Relaxed structures from a DFT study of an adlayer of SiH3 on Sc/Si-terminated ScSi(010) (axes c < a < b)

They can include metastable forms and reference structures, such as a clean host or a free molecule. Learned potentials proposed many of the starting structures, and made any amorphous part.

A slab (H3Sc32Si33), relaxed in rev-vdW-DF2 with the first 32 atoms held:
68
Lattice="10.8048 0 0 -0.896 10.7675 0 0 0 25" pbc="T T F"
Sc 0.619 0.673 6
Sc 6.022 0.673 6
Sc 3.096 3.365 6
Sc 8.499 3.365 6
Sc 0.171 6.057 6
Sc 5.574 6.057 6
Sc 2.648 8.749 6
Sc 8.051 8.749 6
Si 3.321 0.673 6.562
Si 8.723 0.673 6.562
Si 0.395 3.365 6.562
Si 5.798 3.365 6.562
Si 2.873 6.057 6.562
Si 8.275 6.057 6.562
Si -0.053 8.749 6.562
Si 5.35 8.749 6.562
Si 4.559 2.019 8.182
Si 9.961 2.019 8.182
Si 1.634 4.711 8.182
Si 7.036 4.711 8.182
Si 4.111 7.403 8.182
Si 9.514 7.403 8.182
Si 1.186 10.095 8.182
Si 6.588 10.095 8.182
Sc 1.858 2.019 8.744
Sc 7.26 2.019 8.744
Sc 4.335 4.711 8.744
Sc 9.738 4.711 8.744
Sc 1.41 7.403 8.744
Sc 6.812 7.403 8.744
Sc 3.887 10.095 8.744
Sc 9.289 10.095 8.744
Sc 9.949 2.036 10.934
Sc 7.035 4.703 10.937
Sc 4.103 7.401 10.937
Sc 9.518 7.388 10.943
Sc 1.205 10.083 10.934
Sc 6.574 10.098 10.943
Sc 4.583 2.009 10.95
Sc 1.622 4.734 10.95
Si 1.911 2.076 11.435
Si 9.253 10.055 11.45
Si 7.263 2.008 11.521
Si 4.33 4.705 11.503
Si 9.739 4.718 11.514
Si 1.399 7.405 11.521
Si 6.813 7.404 11.492
Si 3.894 10.097 11.514
Si 0.641 0.696 12.823
Si 8.468 3.388 13.125
Si 2.673 8.72 13.125
Si 8.041 8.739 13.145
Si 6.032 0.668 13.211
Si 3.089 3.357 13.172
Si 0.166 6.066 13.21
Si 5.572 6.055 13.16
Sc 5.785 3.37 13.591
Sc 2.878 6.045 13.591
Sc 8.264 6.061 13.588
Sc 5.355 8.738 13.589
Sc 3.237 0.613 13.653
Sc 8.855 0.71 13.697
Sc 0.342 3.277 13.652
Sc -0.028 8.881 13.694
H 10.072 1.822 14.995
H 0.975 10.18 14.999
Si 0.423 0.457 15.206
H 1.328 1.436 15.931

A slab (H3Sc32Si33), relaxed in rev-vdW-DF2 with the first 32 atoms held:
68
Lattice="10.8048 0 0 -0.896 10.7675 0 0 0 25" pbc="T T F"
Sc 0.619 0.673 6
Sc 6.022 0.673 6
Sc 3.096 3.365 6
Sc 8.499 3.365 6
Sc 0.171 6.057 6
Sc 5.574 6.057 6
Sc 2.648 8.749 6
Sc 8.051 8.749 6
Si 3.321 0.673 6.562
Si 8.723 0.673 6.562
Si 0.395 3.365 6.562
Si 5.798 3.365 6.562
Si 2.873 6.057 6.562
Si 8.275 6.057 6.562
Si -0.053 8.749 6.562
Si 5.35 8.749 6.562
Si 4.559 2.019 8.182
Si 9.961 2.019 8.182
Si 1.634 4.711 8.182
Si 7.036 4.711 8.182
Si 4.111 7.403 8.182
Si 9.514 7.403 8.182
Si 1.186 10.095 8.182
Si 6.588 10.095 8.182
Sc 1.858 2.019 8.744
Sc 7.26 2.019 8.744
Sc 4.335 4.711 8.744
Sc 9.738 4.711 8.744
Sc 1.41 7.403 8.744
Sc 6.812 7.403 8.744
Sc 3.887 10.095 8.744
Sc 9.289 10.095 8.744
Sc 4.559 2.018 10.938
Sc 9.961 2.018 10.938
Sc 1.641 4.718 10.946
Sc 7.045 4.703 10.929
Sc 4.11 7.402 10.945
Sc 9.513 7.403 10.938
Sc 1.178 10.103 10.929
Sc 6.582 10.088 10.948
Si 1.86 2.029 11.5
Si 7.259 2.012 11.499
Si 4.343 4.71 11.498
Si 9.748 4.714 11.5
Si 1.409 7.41 11.498
Si 6.813 7.396 11.501
Si 3.88 10.095 11.501
Si 9.282 10.093 11.499
Si 5.599 6.032 13.114
Si 2.622 8.772 13.114
Si 0.613 0.679 13.155
Si 6.017 0.665 13.159
Si 3.101 3.38 13.159
Si 8.506 3.359 13.155
Si 0.186 6.063 13.159
Si 8.044 8.743 13.159
Sc 3.311 0.681 13.581
Sc 8.717 0.667 13.586
Sc 0.402 3.372 13.586
Sc 5.805 3.362 13.579
Sc 8.283 6.048 13.58
Sc -0.057 8.756 13.579
Sc 2.922 6.111 13.668
Sc 5.311 8.707 13.662
H 3.172 6.386 15.723
Si 4.22 7.528 15.984
H 5.086 6.72 16.929
H 3.339 8.327 16.922

A slab (H3Sc32Si33), relaxed in rev-vdW-DF2 with the first 32 atoms held:
68
Lattice="10.8048 0 0 -0.896 10.7675 0 0 0 25" pbc="T T F"
Sc 0.619 0.673 6
Sc 6.022 0.673 6
Sc 3.096 3.365 6
Sc 8.499 3.365 6
Sc 0.171 6.057 6
Sc 5.574 6.057 6
Sc 2.648 8.749 6
Sc 8.051 8.749 6
Si 3.321 0.673 6.562
Si 8.723 0.673 6.562
Si 0.395 3.365 6.562
Si 5.798 3.365 6.562
Si 2.873 6.057 6.562
Si 8.275 6.057 6.562
Si -0.053 8.749 6.562
Si 5.35 8.749 6.562
Si 4.559 2.019 8.182
Si 9.961 2.019 8.182
Si 1.634 4.711 8.182
Si 7.036 4.711 8.182
Si 4.111 7.403 8.182
Si 9.514 7.403 8.182
Si 1.186 10.095 8.182
Si 6.588 10.095 8.182
Sc 1.858 2.019 8.744
Sc 7.26 2.019 8.744
Sc 4.335 4.711 8.744
Sc 9.738 4.711 8.744
Sc 1.41 7.403 8.744
Sc 6.812 7.403 8.744
Sc 3.887 10.095 8.744
Sc 9.289 10.095 8.744
Sc 4.559 2.018 10.938
Sc 9.961 2.018 10.938
Sc 1.643 4.703 10.929
Sc 7.043 4.718 10.946
Sc 4.111 7.402 10.938
Sc 9.512 7.402 10.945
Sc 1.18 10.088 10.948
Sc 6.58 10.103 10.929
Si 1.857 2.011 11.499
Si 7.262 2.029 11.5
Si 4.345 4.714 11.5
Si 9.745 4.71 11.498
Si 1.411 7.396 11.501
Si 6.811 7.41 11.498
Si 3.88 10.093 11.499
Si 9.283 10.095 11.501
Si 0.196 6.032 13.113
Si 8.024 8.771 13.114
Si 0.615 0.665 13.159
Si 6.016 0.679 13.155
Si 3.103 3.359 13.155
Si 8.504 3.38 13.159
Si 5.588 6.063 13.159
Si 2.641 8.743 13.159
Sc 3.315 0.666 13.586
Sc 8.713 0.681 13.58
Sc 0.403 3.361 13.579
Sc 5.804 3.371 13.586
Sc 2.881 6.048 13.58
Sc 5.346 8.756 13.579
Sc 8.326 6.111 13.668
Sc -0.091 8.706 13.662
H 8.579 6.38 15.723
Si 9.63 7.518 15.984
H -0.304 6.706 16.92
H 8.757 8.314 16.932

A slab (H3Sc32Si33), relaxed in rev-vdW-DF2 with the first 32 atoms held:
68
Lattice="10.8048 0 0 -0.896 10.7675 0 0 0 25" pbc="T T F"
Sc 0.619 0.673 6
Sc 6.022 0.673 6
Sc 3.096 3.365 6
Sc 8.499 3.365 6
Sc 0.171 6.057 6
Sc 5.574 6.057 6
Sc 2.648 8.749 6
Sc 8.051 8.749 6
Si 3.321 0.673 6.562
Si 8.723 0.673 6.562
Si 0.395 3.365 6.562
Si 5.798 3.365 6.562
Si 2.873 6.057 6.562
Si 8.275 6.057 6.562
Si -0.053 8.749 6.562
Si 5.35 8.749 6.562
Si 4.559 2.019 8.182
Si 9.961 2.019 8.182
Si 1.634 4.711 8.182
Si 7.036 4.711 8.182
Si 4.111 7.403 8.182
Si 9.514 7.403 8.182
Si 1.186 10.095 8.182
Si 6.588 10.095 8.182
Sc 1.858 2.019 8.744
Sc 7.26 2.019 8.744
Sc 4.335 4.711 8.744
Sc 9.738 4.711 8.744
Sc 1.41 7.403 8.744
Sc 6.812 7.403 8.744
Sc 3.887 10.095 8.744
Sc 9.289 10.095 8.744
Sc 4.557 2.017 10.934
Sc 9.962 2.022 10.938
Sc 1.645 4.71 10.939
Sc 7.038 4.714 10.934
Sc 4.113 7.392 10.939
Sc 9.515 7.415 10.937
Sc 1.174 10.093 10.937
Sc 6.585 10.094 10.938
Si 1.858 2.019 11.505
Si 7.259 2.021 11.525
Si 4.346 4.702 11.511
Si 9.74 4.716 11.478
Si 1.411 7.402 11.492
Si 6.813 7.403 11.505
Si 3.882 10.092 11.477
Si 9.281 10.103 11.511
Si 5.99 0.645 13.117
Si 8.525 3.399 13.116
Si 0.173 6.057 13.149
Si 2.649 8.748 13.149
Si 0.61 0.676 13.162
Si 3.112 3.36 13.162
Si 5.58 6.043 13.162
Si 8.048 8.758 13.162
Sc 3.319 0.667 13.579
Sc 0.398 3.371 13.583
Sc 2.871 6.059 13.577
Sc 8.282 6.059 13.579
Sc -0.051 8.747 13.575
Sc 5.344 8.746 13.584
Sc 8.679 0.714 13.68
Sc 5.846 3.321 13.676
H 6.297 2.911 15.647
Si 7.44 1.854 15.924
H 6.596 1.022 16.873
H 8.2 2.761 16.877

A slab (H3Sc32Si33), relaxed in rev-vdW-DF2 with the first 32 atoms held:
68
Lattice="10.8048 0 0 -0.896 10.7675 0 0 0 25" pbc="T T F"
Sc 0.619 0.673 6
Sc 6.022 0.673 6
Sc 3.096 3.365 6
Sc 8.499 3.365 6
Sc 0.171 6.057 6
Sc 5.574 6.057 6
Sc 2.648 8.749 6
Sc 8.051 8.749 6
Si 3.321 0.673 6.562
Si 8.723 0.673 6.562
Si 0.395 3.365 6.562
Si 5.798 3.365 6.562
Si 2.873 6.057 6.562
Si 8.275 6.057 6.562
Si -0.053 8.749 6.562
Si 5.35 8.749 6.562
Si 4.559 2.019 8.182
Si 9.961 2.019 8.182
Si 1.634 4.711 8.182
Si 7.036 4.711 8.182
Si 4.111 7.403 8.182
Si 9.514 7.403 8.182
Si 1.186 10.095 8.182
Si 6.588 10.095 8.182
Sc 1.858 2.019 8.744
Sc 7.26 2.019 8.744
Sc 4.335 4.711 8.744
Sc 9.738 4.711 8.744
Sc 1.41 7.403 8.744
Sc 6.812 7.403 8.744
Sc 3.887 10.095 8.744
Sc 9.289 10.095 8.744
Sc 4.555 2.022 10.945
Sc 1.636 4.702 10.922
Sc 7.016 4.709 10.937
Sc 4.128 7.4 10.946
Sc 9.506 7.415 10.912
Sc 6.595 10.09 10.947
Sc 9.97 2.003 10.955
Sc 1.18 10.111 10.956
Si 9.711 4.687 11.438
Si 1.847 2.026 11.541
Si 7.266 2.018 11.492
Si 4.328 4.712 11.519
Si 1.432 7.427 11.462
Si 6.822 7.398 11.514
Si 3.885 10.094 11.495
Si 9.305 10.09 11.543
Si 0.155 6.053 12.898
Si 8.506 3.369 13.146
Si 0.62 0.678 13.217
Si 6.023 0.672 13.158
Si 3.092 3.372 13.17
Si 5.582 6.056 13.175
Si 8.058 8.744 13.176
Si 2.648 8.755 13.152
Sc 3.329 0.669 13.595
Sc 8.716 0.682 13.595
Sc 5.806 3.362 13.581
Sc 8.329 6.049 13.595
Sc 2.807 6.072 13.64
Sc 5.346 8.747 13.586
Sc 0.386 3.51 13.713
Sc -0.031 8.623 13.703
H -0.134 4.793 15.515
H -0.25 7.21 15.498
Si 0.833 6.045 15.622
H 0.903 6.065 17.147

A slab (H6Sc32Si34), relaxed in rev-vdW-DF2 with the first 32 atoms held:
72
Lattice="10.8048 0 0 -0.896 10.7675 0 0 0 25" pbc="T T F"
Sc 0.619 0.673 6
Sc 6.022 0.673 6
Sc 3.096 3.365 6
Sc 8.499 3.365 6
Sc 0.171 6.057 6
Sc 5.574 6.057 6
Sc 2.648 8.749 6
Sc 8.051 8.749 6
Si 3.321 0.673 6.562
Si 8.723 0.673 6.562
Si 0.395 3.365 6.562
Si 5.798 3.365 6.562
Si 2.873 6.057 6.562
Si 8.275 6.057 6.562
Si -0.053 8.749 6.562
Si 5.35 8.749 6.562
Si 4.559 2.019 8.182
Si 9.961 2.019 8.182
Si 1.634 4.711 8.182
Si 7.036 4.711 8.182
Si 4.111 7.403 8.182
Si 9.514 7.403 8.182
Si 1.186 10.095 8.182
Si 6.588 10.095 8.182
Sc 1.858 2.019 8.744
Sc 7.26 2.019 8.744
Sc 4.335 4.711 8.744
Sc 9.738 4.711 8.744
Sc 1.41 7.403 8.744
Sc 6.812 7.403 8.744
Sc 3.887 10.095 8.744
Sc 9.289 10.095 8.744
Sc 4.58 2.007 10.945
Sc 9.945 2.037 10.932
Sc 7.043 4.695 10.928
Sc 4.103 7.4 10.946
Sc 9.52 7.39 10.941
Sc 1.195 10.091 10.925
Sc 1.629 4.741 10.953
Sc 6.565 10.089 10.95
Si 1.91 2.084 11.438
Si 7.26 2.002 11.522
Si 4.337 4.704 11.503
Si 9.747 4.721 11.518
Si 1.393 7.408 11.514
Si 6.815 7.396 11.5
Si 3.889 10.101 11.515
Si 9.246 10.054 11.452
Si 0.633 0.702 12.821
Si 8.476 3.379 13.123
Si 5.597 6.031 13.114
Si 2.643 8.744 13.077
Si 6.023 0.661 13.212
Si 3.093 3.373 13.172
Si 0.18 6.072 13.21
Si 8.036 8.732 13.151
Sc 5.793 3.366 13.598
Sc 8.273 6.049 13.598
Sc 3.225 0.621 13.661
Sc 8.845 0.701 13.703
Sc 0.35 3.28 13.665
Sc 2.926 6.102 13.686
Sc 5.31 8.7 13.682
Sc -0.028 8.892 13.707
H 10.064 1.808 14.996
H 0.99 10.193 14.98
Si 0.421 0.465 15.207
H 3.186 6.33 15.74
H 1.334 1.463 15.899
Si 4.213 7.492 15.988
H 5.115 6.705 16.914
H 3.335 8.283 16.931

A slab (H6Sc32Si34), relaxed in rev-vdW-DF2 with the first 32 atoms held:
72
Lattice="10.8048 0 0 -0.896 10.7675 0 0 0 25" pbc="T T F"
Sc 0.619 0.673 6
Sc 6.022 0.673 6
Sc 3.096 3.365 6
Sc 8.499 3.365 6
Sc 0.171 6.057 6
Sc 5.574 6.057 6
Sc 2.648 8.749 6
Sc 8.051 8.749 6
Si 3.321 0.673 6.562
Si 8.723 0.673 6.562
Si 0.395 3.365 6.562
Si 5.798 3.365 6.562
Si 2.873 6.057 6.562
Si 8.275 6.057 6.562
Si -0.053 8.749 6.562
Si 5.35 8.749 6.562
Si 4.559 2.019 8.182
Si 9.961 2.019 8.182
Si 1.634 4.711 8.182
Si 7.036 4.711 8.182
Si 4.111 7.403 8.182
Si 9.514 7.403 8.182
Si 1.186 10.095 8.182
Si 6.588 10.095 8.182
Sc 1.858 2.019 8.744
Sc 7.26 2.019 8.744
Sc 4.335 4.711 8.744
Sc 9.738 4.711 8.744
Sc 1.41 7.403 8.744
Sc 6.812 7.403 8.744
Sc 3.887 10.095 8.744
Sc 9.289 10.095 8.744
Sc 4.572 2.013 10.94
Sc 9.942 2.031 10.932
Sc 1.637 4.734 10.947
Sc 7.054 4.706 10.928
Sc 4.112 7.41 10.946
Sc 9.527 7.382 10.946
Sc 1.191 10.086 10.925
Sc 6.558 10.097 10.955
Si 9.232 10.038 11.438
Si 7.252 2.012 11.516
Si 1.896 2.068 11.452
Si 4.343 4.709 11.496
Si 9.758 4.713 11.524
Si 1.404 7.4 11.512
Si 6.82 7.403 11.506
Si 3.881 10.111 11.518
Si 0.594 0.657 12.821
Si 3.111 3.389 13.149
Si 8.482 3.387 13.123
Si 5.6 6.035 13.113
Si 2.651 8.751 13.079
Si 6.008 0.673 13.21
Si 0.192 6.056 13.212
Si 8.051 8.751 13.175
Sc 5.803 3.373 13.597
Sc 8.278 6.06 13.601
Sc 3.182 0.642 13.705
Sc 8.804 0.726 13.663
Sc 0.377 3.239 13.705
Sc 2.932 6.111 13.687
Sc 5.319 8.707 13.681
Sc -0.003 8.847 13.661
H 10.179 1.932 14.995
H 1.078 10.287 14.984
Si 0.816 0.886 15.207
H 3.192 6.347 15.741
H 9.81 10.664 15.908
Si 4.232 7.496 15.989
H 5.134 6.696 16.902
H 3.37 8.29 16.943

A slab (H6Sc32Si34), relaxed in rev-vdW-DF2 with the first 32 atoms held:
72
Lattice="10.8048 0 0 -0.896 10.7675 0 0 0 25" pbc="T T F"
Sc 0.619 0.673 6
Sc 6.022 0.673 6
Sc 3.096 3.365 6
Sc 8.499 3.365 6
Sc 0.171 6.057 6
Sc 5.574 6.057 6
Sc 2.648 8.749 6
Sc 8.051 8.749 6
Si 3.321 0.673 6.562
Si 8.723 0.673 6.562
Si 0.395 3.365 6.562
Si 5.798 3.365 6.562
Si 2.873 6.057 6.562
Si 8.275 6.057 6.562
Si -0.053 8.749 6.562
Si 5.35 8.749 6.562
Si 4.559 2.019 8.182
Si 9.961 2.019 8.182
Si 1.634 4.711 8.182
Si 7.036 4.711 8.182
Si 4.111 7.403 8.182
Si 9.514 7.403 8.182
Si 1.186 10.095 8.182
Si 6.588 10.095 8.182
Sc 1.858 2.019 8.744
Sc 7.26 2.019 8.744
Sc 4.335 4.711 8.744
Sc 9.738 4.711 8.744
Sc 1.41 7.403 8.744
Sc 6.812 7.403 8.744
Sc 3.887 10.095 8.744
Sc 9.289 10.095 8.744
Sc 4.574 2.018 10.939
Sc 9.947 2.027 10.935
Sc 1.639 4.715 10.931
Sc 7.052 4.726 10.943
Sc 4.112 7.415 10.937
Sc 1.194 10.069 10.941
Sc 6.559 10.116 10.942
Sc 9.523 7.379 10.953
Si 9.233 10.041 11.436
Si 1.892 2.049 11.456
Si 7.256 2.031 11.515
Si 4.344 4.716 11.496
Si 9.757 4.707 11.516
Si 1.412 7.387 11.516
Si 6.814 7.42 11.506
Si 3.878 10.107 11.527
Si 0.604 0.631 12.845
Si 3.114 3.375 13.139
Si 8.479 3.413 13.122
Si 2.664 8.729 13.139
Si 8.032 8.785 13.135
Si 6.011 0.689 13.206
Si 0.204 6.014 13.156
Si 5.588 6.069 13.162
Sc 5.801 3.385 13.599
Sc 2.889 6.048 13.598
Sc 5.356 8.755 13.601
Sc 3.197 0.648 13.703
Sc 8.801 0.756 13.661
Sc 0.375 3.219 13.709
Sc 8.322 6.127 13.683
Sc -0.047 8.767 13.718
H 10.132 1.945 14.956
H 1.131 10.422 15.087
Si 0.838 0.923 15.224
H 8.628 6.335 15.729
Si 9.641 7.508 15.993
H 9.855 10.73 15.978
H -0.267 6.718 16.921
H 8.741 8.279 16.933

A slab (H6Sc32Si34), relaxed in rev-vdW-DF2 with the first 32 atoms held:
72
Lattice="10.8048 0 0 -0.896 10.7675 0 0 0 25" pbc="T T F"
Sc 0.619 0.673 6
Sc 6.022 0.673 6
Sc 3.096 3.365 6
Sc 8.499 3.365 6
Sc 0.171 6.057 6
Sc 5.574 6.057 6
Sc 2.648 8.749 6
Sc 8.051 8.749 6
Si 3.321 0.673 6.562
Si 8.723 0.673 6.562
Si 0.395 3.365 6.562
Si 5.798 3.365 6.562
Si 2.873 6.057 6.562
Si 8.275 6.057 6.562
Si -0.053 8.749 6.562
Si 5.35 8.749 6.562
Si 4.559 2.019 8.182
Si 9.961 2.019 8.182
Si 1.634 4.711 8.182
Si 7.036 4.711 8.182
Si 4.111 7.403 8.182
Si 9.514 7.403 8.182
Si 1.186 10.095 8.182
Si 6.588 10.095 8.182
Sc 1.858 2.019 8.744
Sc 7.26 2.019 8.744
Sc 4.335 4.711 8.744
Sc 9.738 4.711 8.744
Sc 1.41 7.403 8.744
Sc 6.812 7.403 8.744
Sc 3.887 10.095 8.744
Sc 9.289 10.095 8.744
Sc 4.582 2.009 10.947
Sc 9.95 2.035 10.93
Sc 1.632 4.726 10.937
Sc 7.041 4.714 10.944
Sc 4.103 7.402 10.938
Sc 9.518 7.389 10.949
Sc 1.197 10.077 10.94
Sc 6.564 10.108 10.938
Si 1.909 2.069 11.438
Si 9.244 10.058 11.448
Si 7.263 2.021 11.522
Si 4.34 4.708 11.509
Si 9.748 4.717 11.513
Si 1.402 7.397 11.519
Si 6.81 7.411 11.499
Si 3.886 10.097 11.523
Si 0.641 0.687 12.828
Si 8.472 3.406 13.121
Si 2.657 8.718 13.135
Si 8.015 8.767 13.117
Si 6.024 0.678 13.21
Si 3.095 3.351 13.171
Si 0.193 6.034 13.156
Si 5.587 6.063 13.164
Sc 5.793 3.377 13.605
Sc 2.885 6.038 13.599
Sc 5.345 8.747 13.601
Sc 3.224 0.611 13.671
Sc 8.849 0.733 13.7
Sc 0.348 3.27 13.66
Sc 8.322 6.119 13.686
Sc -0.081 8.815 13.758
H 10.061 1.843 14.97
H 0.945 10.2 15.012
Si 0.416 0.46 15.204
H 8.669 6.239 15.726
H 1.287 1.445 15.964
Si 9.608 7.475 15.991
H -0.245 6.732 16.905
H 8.677 8.189 16.942

A slab (H9Sc32Si35), relaxed in rev-vdW-DF2 with the first 32 atoms held:
76
Lattice="10.8048 0 0 -0.896 10.7675 0 0 0 25" pbc="T T F"
Sc 0.619 0.673 6
Sc 6.022 0.673 6
Sc 3.096 3.365 6
Sc 8.499 3.365 6
Sc 0.171 6.057 6
Sc 5.574 6.057 6
Sc 2.648 8.749 6
Sc 8.051 8.749 6
Si 3.321 0.673 6.562
Si 8.723 0.673 6.562
Si 0.395 3.365 6.562
Si 5.798 3.365 6.562
Si 2.873 6.057 6.562
Si 8.275 6.057 6.562
Si -0.053 8.749 6.562
Si 5.35 8.749 6.562
Si 4.559 2.019 8.182
Si 9.961 2.019 8.182
Si 1.634 4.711 8.182
Si 7.036 4.711 8.182
Si 4.111 7.403 8.182
Si 9.514 7.403 8.182
Si 1.186 10.095 8.182
Si 6.588 10.095 8.182
Sc 1.858 2.019 8.744
Sc 7.26 2.019 8.744
Sc 4.335 4.711 8.744
Sc 9.738 4.711 8.744
Sc 1.41 7.403 8.744
Sc 6.812 7.403 8.744
Sc 3.887 10.095 8.744
Sc 9.289 10.095 8.744
Sc 4.579 2.006 10.95
Sc 9.949 2.034 10.934
Sc 1.622 4.748 10.946
Sc 7.034 4.687 10.938
Sc 4.1 7.398 10.948
Sc 9.518 7.391 10.939
Sc 1.2 10.099 10.931
Sc 6.573 10.08 10.937
Si 1.906 2.092 11.435
Si 7.261 1.994 11.523
Si 4.329 4.702 11.51
Si 9.741 4.719 11.52
Si 1.393 7.417 11.52
Si 6.814 7.391 11.502
Si 3.897 10.097 11.51
Si 9.254 10.059 11.458
Si 0.655 0.703 12.837
Si 3.067 3.389 13.14
Si 8.471 3.372 13.121
Si 5.591 6.027 13.113
Si 8.038 8.726 13.147
Si 2.639 8.764 13.088
Si 6.05 0.635 13.153
Si 0.173 6.075 13.207
Sc 8.269 6.043 13.61
Sc 3.288 0.668 13.744
Sc 8.856 0.692 13.717
Sc 0.34 3.284 13.674
Sc 5.76 3.324 13.689
Sc 2.92 6.118 13.697
Sc 5.311 8.693 13.692
Sc -0.036 8.892 13.716
H 10.051 1.82 14.974
H 0.922 10.177 15.022
Si 0.401 0.454 15.219
H 3.855 0.833 15.728
H 3.132 6.343 15.755
H 1.282 1.442 15.952
Si 4.865 2.003 15.993
Si 4.163 7.5 15.994
H 5.861 1.163 16.76
H 5.063 6.733 16.933
H 3.292 8.339 16.895
H 4.046 2.681 17.069

A slab (H9Sc32Si35), relaxed in rev-vdW-DF2 with the first 32 atoms held:
76
Lattice="10.8048 0 0 -0.896 10.7675 0 0 0 25" pbc="T T F"
Sc 0.619 0.673 6
Sc 6.022 0.673 6
Sc 3.096 3.365 6
Sc 8.499 3.365 6
Sc 0.171 6.057 6
Sc 5.574 6.057 6
Sc 2.648 8.749 6
Sc 8.051 8.749 6
Si 3.321 0.673 6.562
Si 8.723 0.673 6.562
Si 0.395 3.365 6.562
Si 5.798 3.365 6.562
Si 2.873 6.057 6.562
Si 8.275 6.057 6.562
Si -0.053 8.749 6.562
Si 5.35 8.749 6.562
Si 4.559 2.019 8.182
Si 9.961 2.019 8.182
Si 1.634 4.711 8.182
Si 7.036 4.711 8.182
Si 4.111 7.403 8.182
Si 9.514 7.403 8.182
Si 1.186 10.095 8.182
Si 6.588 10.095 8.182
Sc 1.858 2.019 8.744
Sc 7.26 2.019 8.744
Sc 4.335 4.711 8.744
Sc 9.738 4.711 8.744
Sc 1.41 7.403 8.744
Sc 6.812 7.403 8.744
Sc 3.887 10.095 8.744
Sc 9.289 10.095 8.744
Sc 4.572 2.014 10.938
Sc 9.944 2.03 10.932
Sc 1.649 4.726 10.936
Sc 7.064 4.718 10.936
Sc 4.113 7.412 10.948
Sc 9.525 7.381 10.95
Sc 1.183 10.079 10.933
Sc 6.549 10.106 10.949
Si 9.226 10.043 11.437
Si 7.254 2.024 11.52
Si 1.894 2.062 11.458
Si 4.354 4.712 11.501
Si 9.769 4.711 11.52
Si 1.408 7.393 11.51
Si 6.818 7.412 11.507
Si 3.874 10.111 11.527
Si 0.596 0.643 12.836
Si 3.119 3.384 13.146
Si 8.491 3.405 13.122
Si 5.62 6.043 13.115
Si 2.633 8.752 13.089
Si 8.022 8.778 13.135
Si 6.002 0.681 13.21
Si 0.224 6.025 13.156
Sc 5.812 3.38 13.612
Sc 3.178 0.646 13.718
Sc 8.799 0.745 13.671
Sc 0.385 3.23 13.717
Sc 2.95 6.108 13.696
Sc 8.343 6.121 13.694
Sc 5.305 8.711 13.691
Sc -0.056 8.784 13.727
H 10.156 1.945 14.964
H 1.085 10.346 15.035
Si 0.818 0.901 15.222
H 8.654 6.299 15.737
H 3.193 6.305 15.753
H 9.803 10.692 15.919
Si 4.228 7.459 15.994
Si 9.674 7.466 15.998
H -0.195 6.672 16.876
H 5.165 6.674 16.878
H 3.378 8.261 16.949
H 8.8 8.231 16.965

A slab (H9Sc32Si35), relaxed in rev-vdW-DF2 with the first 32 atoms held:
76
Lattice="10.8048 0 0 -0.896 10.7675 0 0 0 25" pbc="T T F"
Sc 0.619 0.673 6
Sc 6.022 0.673 6
Sc 3.096 3.365 6
Sc 8.499 3.365 6
Sc 0.171 6.057 6
Sc 5.574 6.057 6
Sc 2.648 8.749 6
Sc 8.051 8.749 6
Si 3.321 0.673 6.562
Si 8.723 0.673 6.562
Si 0.395 3.365 6.562
Si 5.798 3.365 6.562
Si 2.873 6.057 6.562
Si 8.275 6.057 6.562
Si -0.053 8.749 6.562
Si 5.35 8.749 6.562
Si 4.559 2.019 8.182
Si 9.961 2.019 8.182
Si 1.634 4.711 8.182
Si 7.036 4.711 8.182
Si 4.111 7.403 8.182
Si 9.514 7.403 8.182
Si 1.186 10.095 8.182
Si 6.588 10.095 8.182
Sc 1.858 2.019 8.744
Sc 7.26 2.019 8.744
Sc 4.335 4.711 8.744
Sc 9.738 4.711 8.744
Sc 1.41 7.403 8.744
Sc 6.812 7.403 8.744
Sc 3.887 10.095 8.744
Sc 9.289 10.095 8.744
Sc 4.581 2.007 10.943
Sc 9.948 2.035 10.929
Sc 1.642 4.734 10.941
Sc 7.054 4.707 10.936
Sc 4.106 7.402 10.949
Sc 9.52 7.39 10.947
Sc 1.187 10.084 10.932
Sc 6.556 10.099 10.946
Si 1.91 2.078 11.443
Si 9.238 10.057 11.449
Si 7.262 2.015 11.526
Si 4.349 4.706 11.51
Si 9.759 4.719 11.515
Si 1.399 7.401 11.509
Si 6.814 7.404 11.501
Si 3.881 10.103 11.525
Si 0.634 0.691 12.827
Si 8.483 3.399 13.12
Si 5.618 6.039 13.117
Si 2.625 8.744 13.087
Si 8.008 8.762 13.118
Si 6.015 0.672 13.213
Si 3.103 3.366 13.172
Si 0.213 6.039 13.154
Sc 5.802 3.375 13.615
Sc 3.213 0.62 13.68
Sc 8.843 0.727 13.708
Sc 0.358 3.272 13.674
Sc 2.945 6.1 13.695
Sc 8.344 6.114 13.697
Sc 5.295 8.705 13.694
Sc -0.089 8.819 13.765
H 10.064 1.839 14.965
H 0.948 10.194 15.001
Si 0.418 0.457 15.208
H 8.681 6.209 15.736
H 3.179 6.302 15.753
H 1.309 1.46 15.924
Si 9.616 7.45 15.999
Si 4.215 7.455 15.996
H -0.209 6.72 16.887
H 5.15 6.668 16.882
H 8.691 8.165 16.952
H 3.363 8.254 16.952
